Relaxed structures: C2/m Zn2V2O7(021) on R-3c LaAlO3(11-20)

2 cells of Zn2V2O7(021) on 2 of LaAlO3(11-20), with [11-2] along [2-201]; the film is strained by +1.5% and −3.9% in the plane and +1.2% along its normal. The learned potential PET-MAD placed the film on the substrate, for up to three pairs of terminations. DFT then relaxed up to 6 Å on each side of the interface, with the rest of the substrate held and the rest of the film rigid, and the same atoms of each slab alone.

The interface (28 Al, 28 La, 168 O, 24 V and 24 Zn atoms), relaxed in r2SCAN+rVV10:
272
Lattice="-0.0204 7.5582 0 -10.6788 0 0 0 0 51.2" pbc="T T F"
O -9.022 0.021 6.634
O -3.682 0.021 6.634
O -9.048 3.772 6.679
O -3.709 3.772 6.679
O -5.52 5.679 7.481
O -0.18 5.679 7.481
La -8.076 1.896 7.622
O -5.452 1.883 7.648
La -2.736 1.896 7.622
O -0.112 1.883 7.648
La -8.083 5.682 7.603
La -2.744 5.682 7.603
Al -10.54 3.81 7.748
Al -5.201 3.81 7.748
Al -10.53 7.535 7.726
Al -5.19 7.535 7.726
O -6.767 3.824 8.831
O -1.428 3.824 8.831
O -6.718 7.517 8.909
O -1.378 7.517 8.909
O -9.489 3.871 9.22
O -4.15 3.871 9.22
O -9.435 7.45 9.151
O -4.096 7.45 9.151
O -8.032 1.891 10.222
O -2.693 1.891 10.222
Al -8.014 0.006 10.346
Al -2.675 0.006 10.346
La -5.359 1.877 10.35
La -0.02 1.877 10.35
Al -8.011 3.773 10.345
Al -2.672 3.773 10.345
La -5.397 5.689 10.374
La -0.058 5.689 10.374
O -7.969 5.666 10.465
O -2.629 5.666 10.465
O -6.587 3.672 11.589
O -1.248 3.672 11.589
O -9.346 0.093 11.699
O -6.683 0.099 11.694
O -4.007 0.093 11.699
O -1.344 0.099 11.694
O -9.243 3.693 11.809
O -3.903 3.693 11.809
O -5.355 5.669 12.873
O -0.015 5.669 12.873
Al -5.339 0 13.024
Al 0 0 13.024
La -8.014 1.89 13.024
La -2.675 1.89 13.024
Al -5.35 3.779 13.024
Al -0.01 3.779 13.024
La -8.024 5.669 13.024
La -2.685 5.669 13.024
O -5.345 1.89 13.174
O -0.005 1.89 13.174
O -6.76 3.885 14.286
O -1.42 3.885 14.286
O -9.289 7.452 14.286
O -3.95 7.452 14.286
O -9.43 3.885 14.436
O -4.09 3.885 14.436
O -6.619 7.452 14.436
O -1.28 7.452 14.436
O -8.014 1.89 15.548
O -2.675 1.89 15.548
Al -8.009 0 15.698
Al -2.67 0 15.698
La -5.345 1.89 15.698
La -0.005 1.89 15.698
Al -8.019 3.779 15.698
Al -2.68 3.779 15.698
La -5.355 5.669 15.698
La -0.015 5.669 15.698
O -8.024 5.669 15.849
O -2.685 5.669 15.849
O -9.419 0.106 16.961
O -4.08 0.106 16.961
O -6.609 3.673 16.961
O -1.27 3.673 16.961
O -6.75 0.106 17.111
O -1.41 0.106 17.111
O -9.279 3.673 17.111
O -3.939 3.673 17.111
O -5.355 5.669 18.223
O -0.015 5.669 18.223
Al -5.339 0 18.373
Al 0 0 18.373
La -8.014 1.89 18.373
La -2.675 1.89 18.373
Al -5.35 3.779 18.373
Al -0.01 3.779 18.373
La -8.024 5.669 18.373
La -2.685 5.669 18.373
O -5.345 1.89 18.524
O -0.005 1.89 18.524
O -1.408 3.894 19.64
O -9.258 7.467 19.602
O -3.934 7.469 19.614
O -9.404 3.877 19.749
O -6.72 3.867 19.695
O -4.069 3.86 19.776
O -1.259 7.437 19.839
O -6.603 7.476 19.787
O -8.009 1.898 20.932
O -2.604 1.876 20.922
La -10.681 1.922 21.044
La -5.386 1.888 21.03
Al -2.675 3.783 21.046
La -5.359 5.697 21.034
Al -8.02 7.549 21.04
Al -8.03 3.794 21.074
La -0.021 5.633 21.051
Al -2.709 7.547 21.074
O -7.992 5.666 21.163
O -2.747 5.673 21.211
O -9.43 0.016 22.229
O -4.155 0.183 22.237
O -1.297 3.746 22.307
O -3.934 3.606 22.44
O -9.355 3.732 22.362
O -6.772 0.101 22.477
O -6.713 3.695 22.507
O -1.51 0.009 22.644
O -5.317 5.637 23.473
Al -10.589 0.008 23.604
Al -5.253 3.798 23.626
O -0.08 5.696 23.638
O -0.036 1.845 23.652
La -2.677 1.871 23.735
Al -10.655 3.762 23.683
Al -5.321 7.54 23.704
La -8.06 1.863 23.82
La -2.682 5.589 23.844
La -8.088 5.728 23.79
O -5.479 1.938 23.965
O -3.784 7.499 24.771
O -9.311 0.007 24.896
O -1.37 3.657 24.916
O -9.182 3.795 24.872
O -6.582 7.306 25.041
O -4.329 3.855 25.204
O -2.05 1.345 26.1
Zn -5.515 2.453 26.07
O -7.476 2.594 26.219
O -7.559 5.296 26.323
O -2.526 6.09 26.434
V -0.877 3.107 26.562
V -3.169 0.205 26.7
Zn -9.29 0.486 26.731
V -8.499 3.952 26.673
O -4.973 0.744 26.821
O -10.458 4.464 26.835
V -6.282 7.017 26.753
Zn -3.868 4.584 27.019
O -10.359 2.028 27.265
O -2.137 3.58 27.51
O -7.515 0.144 27.564
Zn -1.068 5.72 27.588
O -5.232 5.931 27.62
O -4.938 3.12 27.886
O -10.318 6.931 27.938
O -2.973 0.287 28.37
O -8.576 3.895 28.437
Zn -9.981 2.7 29.314
O -3.53 4.652 29.402
O -9.061 0.929 29.554
V -5.087 3.068 29.575
O -0.949 5.477 29.584
O -6.364 1.815 29.743
Zn -4.848 6.113 29.684
V -10.298 7.039 29.678
O -1.193 2.841 29.909
O -6.711 6.697 29.923
V -7.452 0.596 30.238
Zn -2.547 1.014 30.236
V -2.026 4.301 30.228
O -5.954 4.355 30.226
Zn -7.879 4.738 30.256
O -0.764 0.343 30.414
O -3.876 2.4 30.604
O -9.249 6.14 30.685
O -9.059 3.236 31.091
O -3.73 7.015 31.091
O -7.641 0.64 31.91
O -2.312 4.42 31.91
O -2.297 1.287 32.385
O -7.647 5.066 32.385
Zn -3.604 2.816 32.691
Zn -8.954 6.595 32.691
V -9.303 3.315 32.784
V -3.974 7.094 32.784
O -5.534 3.234 32.911
O -0.205 7.013 32.911
O -10.486 2.08 33.114
O -5.157 5.859 33.114
O -4.75 0.926 33.3
O -10.099 4.706 33.3
V -0.987 0.838 33.433
V -6.337 4.617 33.433
Zn -6.684 1.335 33.524
Zn -1.354 5.114 33.524
O -7.986 2.871 33.824
O -2.656 6.65 33.824
O -2.646 3.507 34.309
O -7.996 7.286 34.309
O -1.228 0.912 35.128
O -6.578 4.691 35.128
O -6.564 1.559 35.603
O -1.234 5.338 35.603
Zn -7.87 3.087 35.908
Zn -2.541 6.866 35.908
V -2.891 3.586 36.002
V -8.24 7.365 36.002
O -9.8 3.506 36.128
O -4.471 7.285 36.128
O -4.073 2.352 36.332
O -9.423 6.131 36.332
O -9.016 1.198 36.518
O -3.687 4.977 36.518
V -5.254 1.109 36.651
Zn -0.271 1.607 36.742
V -10.603 4.888 36.651
Zn -5.621 5.386 36.742
O -1.573 3.143 37.042
O -6.923 6.922 37.042
O -1.563 0 37.527
O -6.913 3.779 37.527
O -5.495 1.184 38.346
O -0.166 4.963 38.346
O -0.049 1.889 38.802
O -5.399 5.668 38.802
Zn -1.377 3.376 39.129
Zn -6.726 7.155 39.129
V -1.817 0.014 39.209
V -7.167 3.793 39.209
O -3.313 3.774 39.215
O -8.663 7.553 39.215
O -2.616 1.393 39.718
O -8.264 2.539 39.67
O -7.966 5.173 39.718
O -2.934 6.318 39.67
V -9.493 1.27 39.836
V -4.164 5.049 39.836
Zn -4.554 1.756 40.062
O -5.726 3.459 40.14
Zn -9.903 5.535 40.062
O -0.397 7.238 40.14
O -5.88 0.358 40.782
O -0.55 4.138 40.782
O -9.638 1.279 41.588
O -4.309 5.059 41.588
O -4.254 2.238 42.07
O -9.604 6.017 42.07
Zn -5.581 3.646 42.2
Zn -0.252 7.425 42.2
O -1.53 2.301 42.532
V -0.686 3.752 42.477
O -6.88 6.08 42.532
V -6.035 7.532 42.477
Zn -8.438 2.175 42.808
O -7.32 3.722 42.819
Zn -3.109 5.954 42.808
O -1.991 7.502 42.819
V -3.099 1.389 43.106
V -8.448 5.168 43.106
O -9.775 3.615 43.228
O -4.446 7.394 43.228
O -6.972 1.063 43.289
O -1.643 4.842 43.289
O -3.226 1.906 44.585
O -8.575 5.686 44.585

The strained slab of C2/m Zn2V2O7(021) alone (84 O, 24 V and 24 Zn atoms), relaxed in r2SCAN+rVV10:
132
Lattice="-0.0204 7.5582 0 -10.6788 0 0 0 0 33.6" pbc="T T F"
O -0.729 2.491 6.915
O -6.034 6.272 6.994
O -2.255 7.217 8.231
O -7.627 3.324 8.292
O -10.171 4.598 8.28
O -4.823 0.803 8.354
V -0.84 3.056 8.377
V -6.144 6.791 8.472
O -1.974 4.506 8.581
O -7.287 0.669 8.733
Zn -0.836 6.034 8.652
Zn -6.16 2.215 8.761
O -2.419 2.196 9.037
O -7.721 5.873 9.036
V -3.213 0.702 9.076
V -8.591 4.442 9.065
Zn -9.046 0.805 9.294
O -10.371 2.224 9.432
Zn -3.658 4.477 9.37
O -4.979 5.926 9.477
O -10.331 6.915 9.902
O -4.968 3.107 10.034
O -3.332 0.278 10.75
O -8.744 4.088 10.767
O -8.991 0.988 11.361
Zn -10.065 2.706 11.448
O -3.282 4.809 11.366
Zn -4.654 6.38 11.497
V -10.359 6.861 11.653
O -6.509 7.1 11.685
V -5.251 3.148 11.754
O -1.337 2.819 11.91
O -0.614 5.349 11.914
O -6.636 2.14 11.977
O -5.861 4.65 12.236
O -0.695 0.365 12.329
V -7.544 0.637 12.324
V -1.96 4.343 12.346
Zn -2.551 1.084 12.393
Zn -7.854 4.765 12.425
O -3.991 2.527 12.73
O -8.97 6.432 12.67
O -9.081 3.241 13.196
O -3.752 7.02 13.196
O -7.663 0.646 14.014
O -2.334 4.425 14.014
O -2.319 1.293 14.49
O -7.669 5.072 14.49
Zn -3.626 2.821 14.795
Zn -8.976 6.6 14.795
V -9.325 3.32 14.889
V -3.996 7.099 14.889
O -5.556 3.24 15.015
O -0.227 7.019 15.015
O -10.508 2.086 15.219
O -5.179 5.865 15.219
O -4.772 0.932 15.405
O -10.121 4.711 15.405
V -1.009 0.843 15.538
V -6.359 4.622 15.538
Zn -6.706 1.341 15.629
Zn -1.376 5.12 15.629
O -8.008 2.877 15.928
O -2.678 6.656 15.928
O -2.669 3.513 16.414
O -8.018 7.292 16.414
O -1.25 0.917 17.232
O -6.6 4.697 17.232
O -6.586 1.564 17.707
O -1.256 5.343 17.707
Zn -7.892 3.092 18.013
Zn -2.563 6.872 18.013
V -2.913 3.592 18.106
V -8.262 7.371 18.106
O -9.822 3.511 18.233
O -4.493 7.29 18.233
O -4.096 2.357 18.436
O -9.445 6.136 18.436
O -9.038 1.203 18.622
O -3.709 4.983 18.622
V -5.276 1.115 18.756
Zn -0.293 1.612 18.847
V -10.625 4.894 18.756
Zn -5.643 5.391 18.847
O -1.595 3.148 19.146
O -6.945 6.927 19.146
O -1.585 0.005 19.632
O -6.935 3.784 19.632
O -5.517 1.189 20.45
O -0.188 4.968 20.45
O -0.071 1.895 20.907
O -5.421 5.674 20.907
Zn -1.399 3.381 21.234
Zn -6.748 7.16 21.234
O -8.665 0.001 21.319
V -1.839 0.019 21.313
V -7.189 3.799 21.313
O -3.335 3.78 21.319
O -2.639 1.399 21.822
O -8.286 2.545 21.775
O -7.988 5.178 21.822
O -2.956 6.324 21.775
V -9.515 1.275 21.941
V -4.186 5.054 21.941
Zn -4.576 1.762 22.167
O -5.748 3.464 22.244
Zn -9.925 5.541 22.167
O -0.419 7.243 22.244
O -5.902 0.364 22.887
O -0.572 4.143 22.887
O -9.66 1.285 23.693
O -4.331 5.064 23.693
O -4.276 2.244 24.175
O -9.626 6.023 24.175
Zn -5.603 3.651 24.304
Zn -0.274 7.43 24.304
O -1.552 2.307 24.636
V -0.708 3.758 24.581
O -6.902 6.086 24.636
V -6.058 7.537 24.581
Zn -8.46 2.18 24.912
O -7.342 3.728 24.924
Zn -3.131 5.96 24.912
O -2.013 7.507 24.924
V -3.121 1.395 25.21
V -8.47 5.174 25.21
O -9.797 3.62 25.333
O -4.468 7.399 25.333
O -6.994 1.068 25.394
O -1.665 4.848 25.394
O -3.248 1.912 26.69
O -8.597 5.691 26.69

The interface (28 Al, 28 La, 168 O, 24 V and 24 Zn atoms), relaxed in r2SCAN+rVV10:
272
Lattice="-0.0204 7.5582 0 -10.6788 0 0 0 0 51.84" pbc="T T F"
O -7.018 0.018 6.805
O -1.679 0.018 6.805
O -9.016 3.761 6.801
O -3.677 3.761 6.801
O -10.692 5.671 7.708
La -8.026 5.672 7.728
O -5.353 5.671 7.708
La -2.687 5.672 7.728
La -8.016 1.891 7.769
O -5.345 1.888 7.833
La -2.677 1.891 7.769
O -0.005 1.888 7.833
Al -10.479 3.797 7.895
Al -5.139 3.797 7.895
Al -5.572 7.542 7.896
Al -0.233 7.542 7.896
O -6.788 3.825 8.905
O -1.448 3.825 8.905
O -9.264 7.513 8.914
O -3.925 7.513 8.914
O -9.502 3.83 9.404
O -4.162 3.83 9.404
O -6.55 7.504 9.405
O -1.21 7.504 9.405
O -8.012 1.89 10.388
O -2.673 1.89 10.388
Al -8.012 0.007 10.492
Al -2.673 0.007 10.492
La -5.344 1.89 10.495
La -0.005 1.89 10.495
Al -8.017 3.771 10.491
Al -2.678 3.771 10.491
La -5.354 5.671 10.515
La -0.015 5.671 10.515
O -8.025 5.668 10.583
O -2.686 5.668 10.583
O -9.459 0.08 11.708
O -4.12 0.08 11.708
O -6.569 3.7 11.706
O -1.229 3.7 11.706
O -6.806 0.086 11.974
O -1.466 0.086 11.974
O -9.224 3.691 11.974
O -3.884 3.691 11.974
O -5.355 5.669 13.019
O -0.015 5.669 13.019
Al -5.339 0 13.169
Al 0 0 13.169
La -8.014 1.89 13.169
La -2.675 1.89 13.169
Al -5.35 3.779 13.169
Al -0.01 3.779 13.169
La -8.024 5.669 13.169
La -2.685 5.669 13.169
O -5.345 1.89 13.32
O -0.005 1.89 13.32
O -6.76 3.885 14.432
O -1.42 3.885 14.432
O -9.289 7.452 14.432
O -3.95 7.452 14.432
O -9.43 3.885 14.582
O -4.09 3.885 14.582
O -6.619 7.452 14.582
O -1.28 7.452 14.582
O -8.014 1.89 15.694
O -2.675 1.89 15.694
Al -8.009 0 15.844
Al -2.67 0 15.844
La -5.345 1.89 15.844
La -0.005 1.89 15.844
Al -8.019 3.779 15.844
Al -2.68 3.779 15.844
La -5.355 5.669 15.844
La -0.015 5.669 15.844
O -8.024 5.669 15.995
O -2.685 5.669 15.995
O -9.419 0.106 17.106
O -4.08 0.106 17.106
O -6.609 3.673 17.106
O -1.27 3.673 17.106
O -6.75 0.106 17.257
O -1.41 0.106 17.257
O -9.279 3.673 17.257
O -3.939 3.673 17.257
O -5.355 5.669 18.369
O -0.015 5.669 18.369
Al -5.339 0 18.519
Al 0 0 18.519
La -8.014 1.89 18.519
La -2.675 1.89 18.519
Al -5.35 3.779 18.519
Al -0.01 3.779 18.519
La -8.024 5.669 18.519
La -2.685 5.669 18.519
O -5.345 1.89 18.669
O -0.005 1.89 18.669
O -6.79 3.879 19.745
O -1.462 3.908 19.738
O -9.25 7.5 19.742
O -3.909 7.47 19.743
O -9.46 3.823 19.993
O -4.119 3.852 19.979
O -1.246 7.442 19.981
O -6.59 7.457 19.982
O -7.936 1.89 21.124
O -2.605 1.887 21.062
La -5.341 1.931 21.166
La -0.009 1.863 21.194
Al -7.999 3.777 21.204
Al -2.666 3.78 21.216
La -5.323 5.687 21.175
La -0.025 5.675 21.192
Al -8.043 7.554 21.206
Al -2.676 7.553 21.227
O -8.106 5.66 21.289
O -2.744 5.663 21.371
O -4.104 0.155 22.343
O -1.198 3.727 22.337
O -9.475 0.102 22.371
O -6.533 3.859 22.371
O -3.837 3.636 22.738
O -6.858 7.5 22.744
O -9.168 3.632 22.788
O -1.501 7.555 22.761
Al -5.241 0.079 23.683
O -5.622 1.877 23.736
Al -0.095 3.76 23.734
O -10.508 5.603 23.697
O -5.239 5.744 23.742
Al -5.377 3.714 23.802
La -7.969 5.632 23.822
O -0.046 1.869 23.911
Al -10.592 7.501 23.861
La -8.05 1.86 24.024
La -2.6 1.911 24.078
La -2.778 5.671 24.064
O -9.023 7.439 24.942
O -1.377 3.909 25.009
O -4.078 0.325 25.055
O -6.796 3.893 25.069
O -1.103 7.282 25.348
O -4.389 3.742 25.365
O -9.384 2.862 26.237
V -5.672 4.524 26.435
O -6.636 6.179 26.411
O -4.172 5.896 26.508
Zn -5.302 0.165 26.59
O -7.18 1.298 26.71
Zn -0.533 3.628 26.735
Zn -8.34 7.165 26.741
V -0.937 0.273 26.946
O -1.665 1.828 26.941
V -8.163 2.572 27.427
O -7.212 3.93 27.546
O -10.043 0.195 27.596
O -2.236 4.194 27.694
O -4.821 3.895 27.841
Zn -3.348 2.465 27.852
V -3.196 5.556 27.875
O -1.99 6.866 27.898
O -10.207 4.517 28.205
O -4.578 0.928 28.259
O -8.642 2.091 29.038
O -3.94 5.838 29.345
O -9.003 6.4 29.741
Zn -9.846 0.639 29.781
O -3.108 2.744 29.803
V -10.233 4.878 29.835
V -5.125 0.792 29.941
Zn -4.669 4.033 30.107
O -6.51 7.309 30.056
O -1.109 0.751 30.238
O -6.505 4.702 30.244
O -0.882 5.754 30.246
O -5.797 2.272 30.425
O -0.395 3.275 30.455
V -1.721 2.283 30.733
V -7.532 5.918 30.709
Zn -7.752 2.723 30.766
Zn -2.519 6.567 30.805
O -8.882 4.375 31.041
O -3.916 0.378 31.081
O -8.918 1.139 31.568
O -3.589 4.918 31.568
O -2.171 2.323 32.387
O -7.521 6.102 32.387
O -7.506 2.97 32.862
O -2.177 6.749 32.862
Zn -3.463 0.719 33.167
Zn -8.813 4.498 33.167
V -9.163 1.218 33.261
V -3.833 4.997 33.261
O -5.393 1.138 33.387
O -0.064 4.917 33.387
O -5.016 3.763 33.591
O -10.366 7.542 33.591
O -9.959 2.609 33.777
O -4.629 6.388 33.777
V -6.196 2.52 33.91
V -0.867 6.299 33.91
Zn -1.214 3.018 34.001
Zn -6.563 6.797 34.001
O -7.845 0.775 34.301
O -2.516 4.554 34.301
O -2.506 1.41 34.786
O -7.855 5.19 34.786
O -6.437 2.594 35.605
O -1.108 6.374 35.605
O -1.094 3.241 36.08
O -6.443 7.02 36.08
Zn -7.73 0.99 36.385
Zn -2.401 4.77 36.385
V -2.75 1.49 36.478
V -8.1 5.269 36.478
O -9.66 1.409 36.605
O -4.33 5.188 36.605
O -3.933 0.255 36.809
O -9.282 4.034 36.809
O -3.546 2.881 36.995
O -8.896 6.66 36.995
V -10.463 2.792 37.128
V -5.133 6.571 37.128
Zn -5.48 3.289 37.219
Zn -0.151 7.068 37.219
O -1.432 1.046 37.518
O -6.782 4.825 37.518
O -6.772 1.682 38.004
O -1.443 5.461 38.004
O -0.025 2.866 38.822
O -5.375 6.645 38.822
O -5.258 3.572 39.279
O -10.608 7.351 39.279
Zn -1.236 1.279 39.606
Zn -6.586 5.058 39.606
V -7.026 1.697 39.685
O -3.173 1.678 39.691
O -8.522 5.457 39.691
V -1.697 5.476 39.685
O -8.123 0.442 40.147
O -2.794 4.222 40.147
O -7.825 3.076 40.194
O -2.496 6.855 40.194
V -4.023 2.952 40.313
V -9.373 6.731 40.313
Zn -9.763 3.439 40.539
Zn -4.434 7.218 40.539
O -5.585 1.362 40.617
O -0.256 5.141 40.617
O -0.41 2.041 41.259
O -5.759 5.82 41.259
O -4.168 2.962 42.065
O -9.518 6.741 42.065
O -4.114 0.141 42.547
O -9.463 3.921 42.547
Zn -5.44 1.549 42.676
Zn -0.111 5.328 42.676
O -1.389 0.205 43.008
V -0.545 1.656 42.953
O -6.739 3.984 43.008
V -5.895 5.435 42.953
Zn -8.298 0.078 43.285
O -7.18 1.626 43.296
Zn -2.969 3.858 43.285
O -1.851 5.405 43.296
V -8.308 3.072 43.583
V -2.979 6.851 43.583
O -9.635 1.518 43.705
O -4.306 5.297 43.705
O -1.502 2.745 43.766
O -6.852 6.524 43.766
O -8.435 3.589 45.062
O -3.105 7.368 45.062

The interface (28 Al, 28 La, 168 O, 24 V and 24 Zn atoms), relaxed in r2SCAN+rVV10:
272
Lattice="-0.0204 7.5582 0 -10.6788 0 0 0 0 51.84" pbc="T T F"
O -8.99 0.021 6.793
O -3.65 0.021 6.793
O -7.043 3.759 6.795
O -1.704 3.759 6.795
La -8.025 5.67 7.734
O -5.355 5.668 7.688
La -2.686 5.67 7.734
O -0.015 5.668 7.688
O -10.682 1.89 7.821
La -8.014 1.893 7.778
O -5.343 1.89 7.821
La -2.674 1.893 7.778
Al -5.569 3.799 7.883
Al -0.229 3.799 7.883
Al -10.48 7.539 7.882
Al -5.141 7.539 7.882
O -9.275 3.832 8.947
O -3.936 3.832 8.947
O -6.774 7.505 8.943
O -1.435 7.505 8.943
O -6.558 3.844 9.372
O -1.219 3.844 9.372
O -9.491 7.489 9.37
O -4.151 7.489 9.37
O -8.014 1.889 10.38
O -2.675 1.889 10.38
Al -8.024 0.007 10.497
Al -2.685 0.007 10.497
La -5.345 1.892 10.502
La -0.006 1.892 10.502
Al -8.004 3.772 10.498
Al -2.665 3.772 10.498
La -5.355 5.67 10.516
La -0.016 5.67 10.516
O -8.023 5.67 10.603
O -2.683 5.67 10.603
O -6.634 0.082 11.79
O -1.295 0.082 11.79
O -9.393 3.697 11.793
O -4.053 3.697 11.793
O -9.291 0.105 11.9
O -3.952 0.105 11.9
O -6.736 3.671 11.899
O -1.396 3.671 11.899
O -5.355 5.669 13.025
O -0.015 5.669 13.025
Al -5.339 0 13.175
Al 0 0 13.175
La -8.014 1.89 13.175
La -2.675 1.89 13.175
Al -5.35 3.779 13.175
Al -0.01 3.779 13.175
La -8.024 5.669 13.175
La -2.685 5.669 13.175
O -5.345 1.89 13.326
O -0.005 1.89 13.326
O -6.76 3.885 14.437
O -1.42 3.885 14.437
O -9.289 7.452 14.437
O -3.95 7.452 14.437
O -9.43 3.885 14.588
O -4.09 3.885 14.588
O -6.619 7.452 14.588
O -1.28 7.452 14.588
O -8.014 1.89 15.7
O -2.675 1.89 15.7
Al -8.009 0 15.85
Al -2.67 0 15.85
La -5.345 1.89 15.85
La -0.005 1.89 15.85
Al -8.019 3.779 15.85
Al -2.68 3.779 15.85
La -5.355 5.669 15.85
La -0.015 5.669 15.85
O -8.024 5.669 16
O -2.685 5.669 16
O -9.419 0.106 17.112
O -4.08 0.106 17.112
O -6.609 3.673 17.112
O -1.27 3.673 17.112
O -6.75 0.106 17.263
O -1.41 0.106 17.263
O -9.279 3.673 17.263
O -3.939 3.673 17.263
O -5.355 5.669 18.374
O -0.015 5.669 18.374
Al -5.339 0 18.525
Al 0 0 18.525
La -8.014 1.89 18.525
La -2.675 1.89 18.525
Al -5.35 3.779 18.525
Al -0.01 3.779 18.525
La -8.024 5.669 18.525
La -2.685 5.669 18.525
O -5.345 1.89 18.675
O -0.005 1.89 18.675
O -9.339 3.887 19.849
O -3.996 3.892 19.839
O -1.399 7.45 19.803
O -6.727 7.466 19.831
O -6.671 3.851 19.903
O -1.328 3.866 19.893
O -9.393 7.469 19.906
O -4.057 7.47 19.898
O -8.047 1.89 21.127
O -2.685 1.892 21.083
La -5.314 1.883 21.217
La -0.026 1.905 21.183
Al -8.044 3.797 21.216
Al -2.711 3.792 21.221
La -5.35 5.682 21.222
La -0.024 5.668 21.186
Al -7.998 7.543 21.2
Al -2.682 7.549 21.201
O -7.996 5.67 21.324
O -2.69 5.67 21.34
O -1.206 0.047 22.312
O -6.565 0.102 22.411
O -4.122 3.727 22.416
O -9.447 3.753 22.445
O -9.221 0.002 22.726
O -3.907 0.061 22.704
O -6.806 3.702 22.739
O -1.454 3.724 22.68
Al -0.165 0.007 23.748
O -10.626 1.842 23.843
La -7.999 1.855 23.82
Al -10.665 3.76 23.793
Al -5.231 3.785 23.838
O -5.487 5.647 23.754
O -10.631 5.686 23.818
Al -5.489 0.032 23.934
La -8.012 5.705 23.915
O -5.349 1.934 23.978
La -2.685 1.861 24.046
La -2.704 5.716 23.962
O -1.571 7.542 24.898
O -7.097 0.091 24.962
O -3.829 3.879 25.046
O -9.224 3.647 25.121
O -1.02 3.778 25.442
O -4.319 7.338 25.372
O -6.241 3.842 26.201
V -10.359 3.396 26.463
O -8.306 5.662 26.491
O -2.8 1.751 26.6
Zn -4.364 3.071 26.722
O -0.065 1.767 26.98
V -4.766 7.397 27.016
V -7.197 4.688 27.307
O -0.899 6.836 27.331
V -1.587 0.907 27.429
O -5.469 1.409 27.374
O -5.835 6.182 27.364
Zn -9.778 6.364 27.5
Zn -7.376 1.514 27.553
O -8.374 3.179 27.613
O -10.656 4.512 27.713
Zn -1.941 5.289 27.773
O -3.319 7.024 27.943
O -3.315 3.987 28.242
O -8.591 0.151 28.268
O -1.753 1.304 29.057
O -7.113 4.844 29.076
Zn -8.46 3.487 29.729
O -7.397 1.748 29.782
O -1.814 5.505 29.793
V -8.725 0.13 30.023
V -3.542 3.968 29.987
Zn -3.156 7.129 29.976
O -5.021 0.209 30.121
O -9.838 6.192 30.062
O -4.91 2.879 30.17
O -10.359 3.611 30.329
O -4.279 5.38 30.559
O -9.791 1.165 30.697
V -5.888 1.518 30.654
V -0.37 5.131 30.673
Zn -6.255 5.583 30.707
Zn -0.922 1.911 30.75
O -2.38 3.303 31.058
O -7.524 7.106 31.091
O -2.114 0.279 31.522
O -7.463 4.058 31.522
O -6.045 1.463 32.341
O -0.716 5.242 32.341
O -0.702 2.11 32.816
O -6.051 5.889 32.816
Zn -2.008 3.638 33.122
Zn -7.358 7.417 33.122
V -2.358 0.358 33.215
V -7.708 4.137 33.215
O -9.268 0.277 33.342
O -3.938 4.056 33.342
O -8.89 2.903 33.545
O -3.561 6.682 33.545
O -3.154 1.749 33.731
O -8.504 5.528 33.731
V -10.07 1.66 33.864
V -4.741 5.439 33.864
Zn -5.088 2.157 33.955
Zn -10.438 5.936 33.955
O -6.39 3.693 34.255
O -1.061 7.473 34.255
O -6.38 0.55 34.74
O -1.051 4.329 34.74
O -10.312 1.734 35.559
O -4.982 5.513 35.559
O -4.968 2.381 36.034
O -10.317 6.16 36.034
Zn -0.925 0.13 36.34
Zn -6.275 3.909 36.34
V -6.624 0.629 36.433
V -1.295 4.408 36.433
O -2.855 0.549 36.559
O -8.205 4.328 36.559
O -2.478 3.174 36.763
O -7.827 6.953 36.763
O -7.42 2.02 36.949
O -2.091 5.799 36.949
V -3.658 1.932 37.082
V -9.008 5.711 37.082
Zn -9.354 2.429 37.173
Zn -4.025 6.208 37.173
O -5.307 0.186 37.473
O -10.656 3.965 37.473
O -10.646 0.822 37.958
O -5.317 4.601 37.958
O -3.899 2.006 38.777
O -9.249 5.785 38.777
O -9.132 2.711 39.233
O -3.803 6.49 39.233
Zn -5.11 0.419 39.56
O -7.047 0.817 39.646
V -0.222 0.836 39.64
Zn -10.46 4.198 39.56
V -5.571 4.615 39.64
O -1.718 4.596 39.646
O -1.021 2.216 40.149
O -6.668 3.361 40.101
O -6.37 5.995 40.149
O -1.339 7.14 40.101
V -7.897 2.092 40.267
V -2.568 5.871 40.267
Zn -2.958 2.579 40.493
Zn -8.308 6.358 40.493
O -9.46 0.502 40.571
O -4.13 4.281 40.571
O -4.284 1.181 41.214
O -9.633 4.96 41.214
O -8.042 2.102 42.019
O -2.713 5.881 42.019
O -2.659 3.06 42.501
O -8.008 6.839 42.501
Zn -9.315 0.689 42.631
Zn -3.985 4.468 42.631
V -4.419 0.795 42.908
V -9.769 4.574 42.908
O -10.613 3.123 42.962
O -5.284 6.903 42.962
Zn -6.843 2.997 43.239
Zn -1.513 6.776 43.239
O -0.375 0.765 43.25
O -5.725 4.545 43.25
V -1.503 2.212 43.537
V -6.853 5.991 43.537
O -2.83 0.658 43.66
O -5.376 1.885 43.72
O -8.18 4.437 43.66
O -0.047 5.664 43.72
O -1.63 2.729 45.016
O -6.98 6.508 45.016
